Relaxed structures: amorphous Si94Zr6 oxynitride with 77% N

A learned potential made each cell by melting and quenching, and DFT then relaxed it at 0 K.

A cell of the glass, with its volume free (N46O13Si39Zr2), relaxed in r2SCAN+rVV10:
100
Lattice="10.4054 0 0 0 10.4054 0 0 0 10.4054" pbc="T T T"
Zr 6.84 5.826 0.102
Si 1.182 1.868 0.16
O 8.868 9.016 0.337
Si 6.728 2.254 0.358
N 2.476 3.018 0.389
O 3.888 9.38 0.37
N 10.304 3.069 0.546
N 5.067 4.557 0.605
N 9.06 6.279 0.813
Si 8.953 0.162 0.981
Si 1.635 4.46 1.005
N 0.22 0.619 1.074
N 6.226 7.14 1.418
O 2.793 5.219 1.845
Si 3.748 9.459 2.008
N 6.616 2.413 2.052
Si 4.301 4.603 2.098
Zr 7.964 8.133 2.232
Si 10.33 2.924 2.348
O 2.226 9.898 2.266
O 8.143 4.585 2.407
Si 9.364 5.697 2.373
N 8.404 10.155 2.519
Si 1.049 0.497 2.567
N 0.402 4.641 2.56
N 4.75 0.176 2.82
N 1.397 2.193 2.799
N 4.065 2.998 2.772
Si 5.276 1.814 2.859
Si 5.356 7.188 2.915
N 3.826 8.036 2.958
Si 7.726 3.187 3.149
N 9.091 2.175 3.197
N 4.938 5.562 3.327
N 9.278 7.074 3.407
Si 2.725 2.664 3.799
N 6.532 8.072 3.769
Si 9.041 0.475 3.928
N 0.322 0.088 4.067
Si 1.099 5.11 4.223
N 1.404 6.81 4.202
Si 2.813 7.751 4.358
N 2.521 4.241 4.542
Si 4.508 0.369 4.606
N 5.618 1.67 4.561
N 2.944 1.174 4.709
N 7.394 3.631 4.729
Si 4.024 5.238 4.764
Si 10.229 7.026 4.881
Si 1.593 0.194 5.233
N 10.045 5.306 5.181
Si 6.763 8.937 5.163
O 2.404 9.13 5.178
N 8.244 10.006 5.22
O 3.752 6.766 5.305
Si 6.021 2.977 5.495
N 5.238 9.628 5.675
Si 8.752 4.238 5.758
N 4.967 4.338 5.771
N 9.624 2.819 5.934
N 10.331 8.062 6.308
N 7.407 8.067 6.493
Si 8.882 9.039 6.546
N 1.127 0.795 6.794
N 7.623 5.227 6.809
Si 6.006 4.638 7.093
Si 0.083 2.253 7.181
N 6.149 2.932 7.283
Si 5.232 9.938 7.368
Si 7.147 6.747 7.536
N 3.992 0.747 7.723
N 2.165 6.236 7.664
Si 1.149 7.695 7.767
O 1.083 3.394 7.919
Si 2.297 0.316 7.994
N 6.528 0.49 7.972
N 5.539 5.996 8.015
Si 5.369 1.752 8.22
N 8.961 9.678 8.156
N 2.272 8.993 8.312
Si 3.84 6.025 8.42
O 4.938 8.701 8.362
N 9.304 1.999 8.504
Si 1.816 4.705 8.506
Si 8.117 0.703 8.62
N 3.5 4.366 8.728
O 9.358 4.795 8.979
N 10.351 7.446 8.985
N 7.657 7.22 9.077
Si 8.921 8.346 9.235
O 1.711 1.031 9.317
Si 3.645 8.584 9.369
Si 9.166 3.309 9.62
O 3.693 7.01 9.717
N 5.227 2.199 9.869
Si 10.071 6.015 9.859
N 1.201 5.32 10.041
Si 4.061 3.489 10.112
O 7.618 3.566 10.212
N 7.809 0.954 10.358

A cell of the glass, with its volume free (N46O13Si39Zr2), relaxed in r2SCAN+rVV10:
100
Lattice="10.3874 0 0 0 10.3874 0 0 0 10.3874" pbc="T T T"
N 8.04 1.702 0.015
Zr 0.706 4.069 0.052
N 0.228 6.206 0.189
N 3.501 6.824 0.234
Si 6.747 5.713 0.725
Si 0.663 9.168 0.704
Si 6.829 0.889 0.77
N 8.068 4.509 0.764
Si 8.014 8.286 0.765
Si 2.63 1.036 0.872
Si 3.666 5.16 0.874
N 4 9.921 0.996
N 9.619 8.439 1.37
N 1.251 0.13 1.53
N 5.294 5.182 1.515
N 6.957 9.642 1.623
Si 0.007 6.89 1.717
N 7.314 7.033 1.697
N 0.235 3.697 1.82
Si 3.099 7.272 1.763
N 6.29 1.924 1.982
N 1.534 7.929 2.032
N 2.697 5.595 2.227
Si 5.029 9.383 2.228
N 3.219 2.086 2.335
Si 9.18 4.329 2.31
O 9.174 0.374 2.489
N 4.573 7.755 2.627
Si 4.866 1.856 2.934
N 9.46 6 2.871
Si 0.308 0.244 2.994
Si 5.259 6.181 3.019
Si 7.916 9.946 3.165
Si 7.962 6.819 3.318
N 4.93 0.163 3.472
Si 7.185 2.279 3.47
N 8.558 3.334 3.618
O 0.851 1.531 3.788
Si 2.289 2.266 3.85
Si 1.655 8.294 3.809
Si 2.671 5.314 3.904
N 6.71 5.813 3.926
N 8.117 8.459 4.044
N 5.684 2.915 4.097
N 0.28 9.21 4.061
N 4.335 5.349 4.236
O 2.86 9.272 4.205
N 7.471 0.767 4.254
N 2.065 3.814 4.599
N 1.948 6.792 4.567
Si 5.778 4.484 4.752
Si 3.901 10.342 4.797
O 3.167 1.406 4.979
Si 9.529 8.521 5.181
Si 9.069 3.354 5.331
O 9.511 6.92 5.52
O 7.612 3.915 5.857
N 10.203 4.456 6.133
Zr 7.805 0.285 6.233
N 9.271 1.93 6.185
Si 1.527 4.099 6.245
Si 2.388 7.265 6.214
O 4.68 9.893 6.153
N 4.151 7.356 6.26
N 5.48 4.619 6.439
Si 4.294 5.748 6.71
N 9.452 9.356 6.665
N 2.444 5.49 6.8
Si 9.476 5.903 6.788
N 1.696 8.592 6.817
Si 4.935 8.596 7.094
O 6.33 1.195 7.199
Si 6.943 4.373 7.308
O 6.564 8.212 7.322
N 7.912 5.81 7.567
Si 0.575 9.487 7.645
N 2.143 3.227 7.741
Si 9.713 1.775 7.817
N 0.764 0.842 7.941
O -0.001 6.516 7.986
O 8.458 0.796 8.242
N 4.262 5.676 8.413
Si 2.942 4.617 8.488
Si 7.299 7.179 8.451
Si 6.94 1.492 8.702
Si 1.987 1.722 8.734
N 7.007 3.311 8.65
N 4.44 8.658 8.744
O 9.657 3.137 8.948
Si 4.572 7.041 9.395
Si 10.136 7.325 9.389
N 0.624 8.841 9.404
N 3.215 0.864 9.508
N 8.451 7.892 9.49
N 5.959 0.507 9.734
N 6.237 6.641 9.698
Si 4.44 10.103 9.72
Si 8.161 3.273 9.947
N 2.844 4.243 10.124
O 1.436 2.079 10.288

A cell of the glass, with its volume free (N44O14Si37Zr3), relaxed in r2SCAN+rVV10:
98
Lattice="10.3062 0 0 0 10.3062 0 0 0 10.3062" pbc="T T T"
N 1.251 4.642 0.082
N 8.602 9.415 0.056
Si 2.197 8.197 0.211
Si 7.401 5.294 0.335
N 0.491 8.336 0.336
Si 7.25 8.331 0.393
N 5.614 8.916 0.377
N 2.396 1.588 0.456
Si 4.465 4.713 0.687
Si 4.108 1.662 0.996
N 9.844 1.723 1.053
O 7.257 1.426 1.23
O 5.93 5.415 1.151
O 8.725 5.176 1.337
N 4.778 3.191 1.439
Si 9.527 8.682 1.47
N 3.155 8.129 1.647
Si 1.192 1.843 1.673
Si 1.612 4.8 1.719
N 3.303 5.368 1.839
N 8.004 8.02 1.937
Si 4.708 9.007 1.865
Si 8.487 1.963 2.216
N 4.336 0.406 2.291
N 1.272 3.348 2.539
N 1.079 6.148 2.683
Si 2.695 6.837 2.658
N 7.63 3.351 2.83
Si 8.47 4.82 2.929
N 1.672 0.813 3.045
N 10.219 9.001 2.99
N 5.609 8.12 3.129
Zr 5.681 4.193 3.197
Si 7.285 7.605 3.383
N 7.277 5.867 3.515
Si 3.329 0.878 3.643
N 9.266 1.382 3.613
Si 0.226 0.229 3.736
O 3.475 2.565 3.77
Si 1.953 3.168 4.125
N 3.111 7.364 4.227
N 9.505 4.733 4.292
Si 0.616 5.678 4.3
Si 4.78 7.395 4.447
Si 10.011 8.381 4.609
O 5.242 5.861 4.716
N 1.892 4.703 4.889
N 8.293 8.144 4.857
O 6.011 3.454 5.056
O 0.248 9.813 5.238
Zr 9.419 2.655 5.348
N 0.67 7.097 5.291
N 3.538 0.51 5.355
N 1.223 2.232 5.462
Zr 7.299 5.323 5.703
O 5.078 8.415 5.674
Si 2.363 7.286 5.806
O 8.426 1.268 6.291
Si 2.653 1.745 6.33
N 3.553 3.259 6.403
Si 4.044 9.461 6.374
Si 5.234 3.33 6.479
Si 2.492 4.606 6.499
Si 8.073 8.313 6.625
O 2.618 8.672 6.6
N 8.202 3.835 6.777
N 3.261 6.1 6.76
N 7.55 6.758 7.06
O 7.228 9.603 7.108
N 5.787 1.907 7.244
O 5.603 4.811 7.185
Si 7.253 0.905 7.311
N 4.797 9.895 7.844
N 1.536 4.645 7.918
Si 4.579 5.948 7.949
N 9.363 8.174 7.938
N 2.85 1.373 8.003
Si 4.587 1.192 8.279
Si 8.206 3.311 8.373
Si 8.511 6.741 8.457
N 5.069 7.344 8.538
N 9.811 2.901 8.831
O 9.38 5.403 8.771
N 7.822 1.497 8.902
Si 0.293 4.331 9.006
N 0.404 0.289 9.053
Si 4.634 8.776 9.152
Si 2.107 0.561 9.33
N 4.013 4.889 9.345
Si 2.38 5.344 9.277
Si 9.921 9.07 9.293
O 2.29 6.923 9.51
Si 9.561 1.429 9.649
N 2.986 9.41 9.639
N 7.205 3.793 9.741
N 5.092 1.486 9.877
N 7.575 6.819 9.87
Si 6.672 2.129 10.184

A cell of the glass, with its volume free (N46O13Si39Zr2), relaxed in r2SCAN+rVV10:
100
Lattice="10.3959 0 0 0 10.3959 0 0 0 10.3959" pbc="T T T"
N 7.232 0.711 0.116
N 9.789 5.987 0.185
Si 6.039 4.093 0.436
N 5.344 2.502 0.544
O 7.998 7.756 0.772
N 3.391 8.248 1.011
Si 4.805 9.054 1.137
Si 2.663 4.215 1.215
Zr 1.383 9.34 1.232
N 2.753 2.486 1.334
N 0.955 4.248 1.541
O 0.381 0.922 1.647
Si 0.281 5.882 1.648
Si 7.246 0.241 1.755
N 1.236 7.266 1.934
N 6.268 9.173 1.899
O 5.863 6.665 1.977
Si 7.141 7.649 2.146
N 6.041 4.105 2.205
N 3.519 5.442 2.214
Si 2.926 7.104 2.233
Si 5.423 2.496 2.298
O 6.445 1.319 2.689
Si 2.795 1.705 2.775
Si 5.196 5.417 2.813
N 2.61 0.014 2.943
N 8.567 0.008 2.875
Si 9.908 1.045 3.016
Si 0.285 3.757 3.004
N 10.114 5.324 3.241
N 9.401 2.686 3.275
N 4.213 2.273 3.547
N 8.043 7.143 3.533
N 3.655 7.878 3.641
O 1.579 2.89 3.759
Si 8.932 5.825 4.276
Si 3.102 9.435 4.295
N 0.378 0.736 4.53
N 5.343 5.693 4.536
Si 7.992 10.394 4.561
N 6.811 9.183 4.72
Si 8.725 2.938 4.884
N 7.913 4.501 4.904
Si 4.11 6.857 4.941
O 7.898 1.537 5.147
Si 8.167 7.975 5.066
Si 4.259 1.646 5.159
Si 1.146 2.113 5.219
N 4.382 10.327 5.177
O 2.745 6.104 5.343
N 1.859 9.019 5.442
N 9.121 9.357 5.382
N 9.384 6.716 5.644
Si 0.328 9.821 5.639
Si 6.612 5.367 5.709
Si 5.563 9.288 5.836
N 10.163 2.944 5.916
N 2.692 1.922 5.951
O 5.476 2.348 5.992
O 7.074 7.037 6.214
N 4.628 7.866 6.197
O 1.553 4.496 6.738
Si 2.188 5.929 6.846
Si 1.799 8.617 7.154
N 6.336 4.742 7.274
Si 9.793 6.517 7.295
O 6.483 9.382 7.287
Si 5.692 3.113 7.437
Si 0.332 3.653 7.394
N 1.046 7.072 7.389
N 0.607 9.809 7.389
Si 2.942 2.235 7.671
Si 7.12 7.923 7.73
N 4.063 3.498 7.842
N 3.47 6.082 7.945
Si 4.325 7.521 7.87
N 9.677 4.884 8.04
N 1.301 2.468 8.227
N 3.185 8.783 8.238
N 8.65 7.442 8.363
N 4.008 1.129 8.529
N 6.671 2.151 8.547
N 5.875 7.254 8.648
O 9.351 0.733 8.883
Si 6.233 5.564 8.858
Si 3.625 4.704 8.961
Si 0.179 10.069 9.009
Si 3.254 10.198 9.184
Si 8.197 1.737 9.493
Si 5.588 1.332 9.698
Si 9.057 4.641 9.689
N 1.714 0.18 9.856
N 2.353 4.313 9.949
N 7.371 4.86 9.933
N 4.984 5.049 9.891
N 9.304 2.987 10.047
Si 9.191 7.546 10.078
N 10.279 8.831 10.152
Zr 1.069 2.45 10.295
O 4.647 10.181 10.325
